Relaxed structures: Fm-3m Cu(111) on I-4 BPO4(100)

16 cells of Cu(111) on 3 of BPO4(100), with [1-21] along [010]; the film is strained by −1.2% and −1.5% in the plane and +0.9% along its normal. The learned potential PET-MAD placed the film on the substrate, for up to three pairs of terminations. DFT then relaxed up to 6 Å on each side of the interface, with the rest of the substrate held and the rest of the film rigid, and the same atoms of each slab alone.

The interface (B27Cu96O108P27), relaxed in r2SCAN+rVV10:
258
Lattice="4.3084 0 0 0 19.9454 0 0 0 46.08" pbc="T T F"
O 2.772 2.576 7.042
O 2.772 9.225 7.042
O 2.772 15.873 7.042
O 0.926 0.884 7.647
O 0.926 7.532 7.647
O 0.926 14.181 7.647
P 2.16 1.774 8.077
P 2.16 8.423 8.077
P 2.16 15.071 8.077
B 0.087 0.277 8.535
B 0.087 6.925 8.535
B 0.087 13.574 8.535
O 3.114 0.647 8.737
O 3.114 7.295 8.737
O 3.114 13.944 8.737
O 1.556 2.471 9.343
O 0.59 5.855 9.265
O 1.556 9.119 9.343
O 0.59 12.504 9.265
O 1.556 15.767 9.343
O 0.59 19.152 9.265
O 3.186 4.144 9.754
O 3.186 10.792 9.754
O 3.186 17.441 9.754
B 2.149 3.299 10.348
B 2.149 9.948 10.348
B 2.149 16.596 10.348
P 4.288 4.974 10.391
P 4.288 11.622 10.391
P 4.288 18.271 10.391
O 1.113 4.141 10.976
O 1.113 10.789 10.976
O 1.113 17.438 10.976
O 2.775 2.506 11.423
O 2.775 9.154 11.423
O 2.775 15.803 11.423
O 3.686 5.829 11.506
O 3.686 12.477 11.506
O 3.686 19.125 11.506
O 1.037 0.816 11.922
O 1.037 7.464 11.922
O 1.037 14.113 11.922
B 4.308 0 12.549
P 2.155 1.666 12.54
B 4.308 6.649 12.549
P 2.155 8.314 12.54
B 4.308 13.297 12.549
P 2.155 14.963 12.54
O 3.267 0.819 13.167
O 3.267 7.468 13.167
O 3.267 14.116 13.167
O 0.619 5.83 13.589
O 0.619 12.478 13.589
O 0.619 19.126 13.589
O 1.535 2.505 13.66
O 1.535 9.154 13.66
O 1.535 15.802 13.66
O 3.196 4.143 14.082
O 3.196 10.792 14.082
O 3.196 17.44 14.082
B 2.154 3.324 14.701
P 0 4.986 14.701
B 2.154 9.973 14.701
P 0 11.635 14.701
B 2.154 16.621 14.701
P 0 18.283 14.701
O 1.113 4.143 15.321
O 1.113 10.792 15.321
O 1.113 17.44 15.321
O 2.773 2.505 15.743
O 2.773 9.154 15.743
O 2.773 15.802 15.743
O 3.689 5.83 15.814
O 3.689 12.478 15.814
O 3.689 19.126 15.814
O 1.042 0.819 16.236
O 1.042 7.468 16.236
O 1.042 14.116 16.236
B 0 0 16.856
P 2.154 1.662 16.856
B 0 6.649 16.856
P 2.154 8.311 16.856
B 0 13.297 16.856
P 2.154 14.959 16.856
O 3.267 0.819 17.475
O 3.267 7.468 17.475
O 3.267 14.116 17.475
O 0.619 5.83 17.897
O 0.619 12.478 17.897
O 0.619 19.126 17.897
O 1.535 2.505 17.968
O 1.535 9.154 17.968
O 1.535 15.802 17.968
O 3.196 4.143 18.39
O 3.196 10.792 18.39
O 3.196 17.44 18.39
B 2.154 3.324 19.01
P 0 4.986 19.01
B 2.154 9.973 19.01
P 0 11.635 19.01
B 2.154 16.621 19.01
P 0 18.283 19.01
O 1.113 4.143 19.629
O 1.113 10.792 19.629
O 1.113 17.44 19.629
O 2.773 2.505 20.051
O 3.689 5.83 20.123
O 2.773 9.154 20.051
O 3.689 12.478 20.123
O 2.773 15.802 20.051
O 3.689 19.126 20.123
O 1.042 0.819 20.545
O 1.042 7.468 20.545
O 1.042 14.116 20.545
B 0 0.003 21.161
P 2.152 1.666 21.169
B 4.308 6.651 21.163
P 2.151 8.317 21.171
B 4.308 13.3 21.163
P 2.152 14.963 21.167
O 3.269 0.819 21.789
O 3.268 7.469 21.79
O 3.268 14.117 21.788
O 0.624 5.838 22.211
O 0.622 12.489 22.215
O 0.629 19.136 22.205
O 1.522 2.522 22.267
O 1.523 9.174 22.269
O 1.522 15.818 22.264
O 3.194 4.155 22.721
O 3.182 10.82 22.731
O 3.2 17.45 22.701
B 2.16 3.302 23.342
P 0.025 4.971 23.321
B 2.151 9.961 23.346
P 0.017 11.633 23.33
B 2.166 16.603 23.329
P 0.028 18.266 23.309
O 1.133 17.435 23.939
O 1.126 4.136 23.952
O 1.111 10.787 23.957
O 2.768 2.45 24.313
O 2.76 9.113 24.323
O 2.778 15.757 24.303
O 3.733 5.838 24.465
O 3.733 12.507 24.471
O 3.731 19.125 24.453
O 1.254 0.574 24.934
O 1.249 7.241 24.951
O 1.241 13.918 24.96
B 4.274 0.231 25.181
B 4.27 6.89 25.195
B 4.264 13.565 25.202
P 2.18 1.728 25.568
P 2.179 8.392 25.579
P 2.179 15.072 25.573
O 3.444 0.912 26.018
O 3.44 7.575 26.03
O 3.432 14.247 26.038
O 1.529 2.544 26.577
O 1.537 9.215 26.592
O 1.539 15.931 26.555
Cu 3.664 0.29 28.947
Cu 1.506 1.542 28.944
Cu 1.51 4.06 28.93
Cu 3.666 5.289 28.927
Cu 1.509 6.516 28.94
Cu 1.515 9.028 28.873
Cu 1.508 11.542 28.927
Cu 3.663 12.762 28.941
Cu 1.519 16.501 28.87
Cu 3.672 17.764 28.926
Cu 1.509 19.002 28.913
Cu 3.665 2.805 28.987
Cu 3.671 7.762 28.969
Cu 3.669 10.294 28.956
Cu 1.507 13.988 28.977
Cu 3.672 15.247 28.992
Cu 2.219 0.3 30.987
Cu 0.065 1.544 30.996
Cu 2.213 2.797 30.993
Cu 0.072 4.045 30.999
Cu 2.227 5.286 30.997
Cu 0.07 6.533 31.005
Cu 2.215 7.787 30.974
Cu 0.076 9.029 30.971
Cu 2.218 10.269 30.969
Cu 0.073 11.519 31.001
Cu 2.227 12.762 31.011
Cu 0.065 14.009 31.016
Cu 2.214 15.265 30.989
Cu 0.078 16.513 30.975
Cu 2.223 17.746 30.963
Cu 0.072 18.997 30.994
Cu 2.951 6.538 33.049
Cu 2.959 9.027 33.042
Cu 2.958 16.508 33.045
Cu 0.803 17.752 33.047
Cu 2.952 18.997 33.041
Cu 0.799 0.3 33.054
Cu 2.952 1.548 33.054
Cu 0.798 2.792 33.057
Cu 2.954 4.038 33.056
Cu 0.8 5.288 33.057
Cu 0.801 7.784 33.052
Cu 0.803 10.269 33.05
Cu 2.954 11.513 33.052
Cu 0.798 12.765 33.061
Cu 2.95 14.018 33.06
Cu 0.799 15.265 33.056
Cu 3.687 0.301 35.124
Cu 1.532 1.547 35.124
Cu 3.687 2.794 35.124
Cu 1.532 4.04 35.124
Cu 3.687 5.287 35.124
Cu 1.532 6.534 35.124
Cu 3.687 7.78 35.124
Cu 1.532 9.027 35.124
Cu 3.687 10.273 35.124
Cu 1.532 11.52 35.124
Cu 3.687 12.767 35.124
Cu 1.532 14.013 35.124
Cu 3.687 15.26 35.124
Cu 1.532 16.506 35.124
Cu 3.687 17.753 35.124
Cu 1.532 18.999 35.124
Cu 2.252 0.294 37.173
Cu 0.098 1.54 37.173
Cu 2.252 2.787 37.173
Cu 0.098 4.034 37.173
Cu 2.252 5.28 37.173
Cu 0.098 6.527 37.173
Cu 2.252 7.773 37.173
Cu 0.098 9.02 37.173
Cu 2.252 10.266 37.173
Cu 0.098 11.513 37.173
Cu 2.252 12.76 37.173
Cu 0.098 14.006 37.173
Cu 2.252 15.253 37.173
Cu 0.098 16.499 37.173
Cu 2.252 17.746 37.173
Cu 0.098 18.993 37.173
Cu 0.814 0.294 39.221
Cu 2.968 1.541 39.221
Cu 0.814 2.787 39.221
Cu 2.968 4.034 39.221
Cu 0.814 5.28 39.221
Cu 2.968 6.527 39.221
Cu 0.814 7.774 39.221
Cu 2.968 9.02 39.221
Cu 0.814 10.267 39.221
Cu 2.968 11.513 39.221
Cu 0.814 12.76 39.221
Cu 2.968 14.007 39.221
Cu 0.814 15.253 39.221
Cu 2.968 16.5 39.221
Cu 0.814 17.746 39.221
Cu 2.968 18.993 39.221

The strained slab of Fm-3m Cu(111) alone (Cu96), relaxed in r2SCAN+rVV10:
96
Lattice="4.3084 0 0 0 19.9454 0 0 0 24" pbc="T T F"
Cu 3.66 0.301 6.84
Cu 1.505 1.548 6.84
Cu 3.66 2.794 6.84
Cu 1.505 4.041 6.84
Cu 3.66 5.288 6.84
Cu 1.506 6.534 6.84
Cu 3.66 7.781 6.839
Cu 1.506 9.027 6.839
Cu 3.66 10.274 6.839
Cu 1.505 11.52 6.84
Cu 3.66 12.767 6.84
Cu 1.505 14.014 6.84
Cu 3.66 15.26 6.839
Cu 1.505 16.507 6.839
Cu 3.66 17.753 6.839
Cu 1.505 19 6.839
Cu 2.216 0.302 8.895
Cu 0.062 1.549 8.895
Cu 2.216 2.795 8.895
Cu 0.062 4.042 8.895
Cu 2.216 5.288 8.895
Cu 0.062 6.535 8.895
Cu 2.216 7.782 8.895
Cu 0.062 9.028 8.895
Cu 2.216 10.275 8.895
Cu 0.062 11.521 8.896
Cu 2.216 12.768 8.895
Cu 0.062 14.014 8.896
Cu 2.216 15.261 8.895
Cu 0.062 16.508 8.895
Cu 2.216 17.754 8.895
Cu 0.062 19.001 8.896
Cu 0.782 0.302 10.957
Cu 2.936 1.549 10.956
Cu 0.782 2.796 10.957
Cu 2.936 4.042 10.956
Cu 0.782 5.289 10.957
Cu 2.936 6.535 10.956
Cu 0.782 7.782 10.956
Cu 2.937 9.029 10.956
Cu 0.782 10.275 10.956
Cu 2.936 11.522 10.956
Cu 0.782 12.768 10.957
Cu 2.936 14.015 10.956
Cu 0.782 15.262 10.956
Cu 2.936 16.508 10.956
Cu 0.782 17.755 10.957
Cu 2.936 19.001 10.956
Cu 3.657 0.303 13.024
Cu 1.503 1.549 13.024
Cu 3.657 2.796 13.024
Cu 1.503 4.043 13.024
Cu 3.657 5.289 13.024
Cu 1.503 6.536 13.024
Cu 3.657 7.782 13.024
Cu 1.503 9.029 13.024
Cu 3.657 10.275 13.024
Cu 1.503 11.522 13.024
Cu 3.657 12.769 13.024
Cu 1.503 14.015 13.024
Cu 3.657 15.262 13.024
Cu 1.503 16.508 13.024
Cu 3.657 17.755 13.024
Cu 1.503 19.001 13.024
Cu 2.223 0.296 15.073
Cu 0.069 1.542 15.073
Cu 2.223 2.789 15.073
Cu 0.069 4.036 15.073
Cu 2.223 5.282 15.073
Cu 0.069 6.529 15.073
Cu 2.223 7.775 15.073
Cu 0.069 9.022 15.073
Cu 2.223 10.268 15.073
Cu 0.069 11.515 15.073
Cu 2.223 12.762 15.073
Cu 0.069 14.008 15.073
Cu 2.223 15.255 15.073
Cu 0.069 16.502 15.073
Cu 2.223 17.748 15.073
Cu 0.069 18.995 15.073
Cu 0.785 0.296 17.122
Cu 2.939 1.543 17.122
Cu 0.785 2.789 17.122
Cu 2.939 4.036 17.122
Cu 0.785 5.282 17.122
Cu 2.939 6.529 17.122
Cu 0.785 7.776 17.122
Cu 2.939 9.022 17.122
Cu 0.785 10.269 17.122
Cu 2.939 11.515 17.122
Cu 0.785 12.762 17.122
Cu 2.939 14.009 17.122
Cu 0.785 15.255 17.122
Cu 2.939 16.502 17.122
Cu 0.785 17.748 17.122
Cu 2.939 18.995 17.122
